Relaxed crystal structures

CuGa3As2Te2 (P-4m2), relaxed in HSEsol:
{"group": "P-4m2", "cell": {"a": 4.085, "c": 11.69}, "sites": [["Cu", "1a", 0, 0, 0], ["Ga", "1d", 0, 0, 0.5], ["Ga", "2f", 0.5, 0.5, 0.2655], ["As", "2g", 0, 0.5, 0.3823], ["Te", "2g", 0, 0.5, 0.8728]]}

CuGa3Sb2Te2 (P-4m2), relaxed in HSEsol:
{"group": "P-4m2", "cell": {"a": 4.266, "c": 12.034}, "sites": [["Cu", "1a", 0, 0, 0], ["Ga", "1d", 0, 0, 0.5], ["Ga", "2f", 0.5, 0.5, 0.2473], ["Sb", "2g", 0, 0.5, 0.3732], ["Te", "2g", 0, 0.5, 0.883]]}
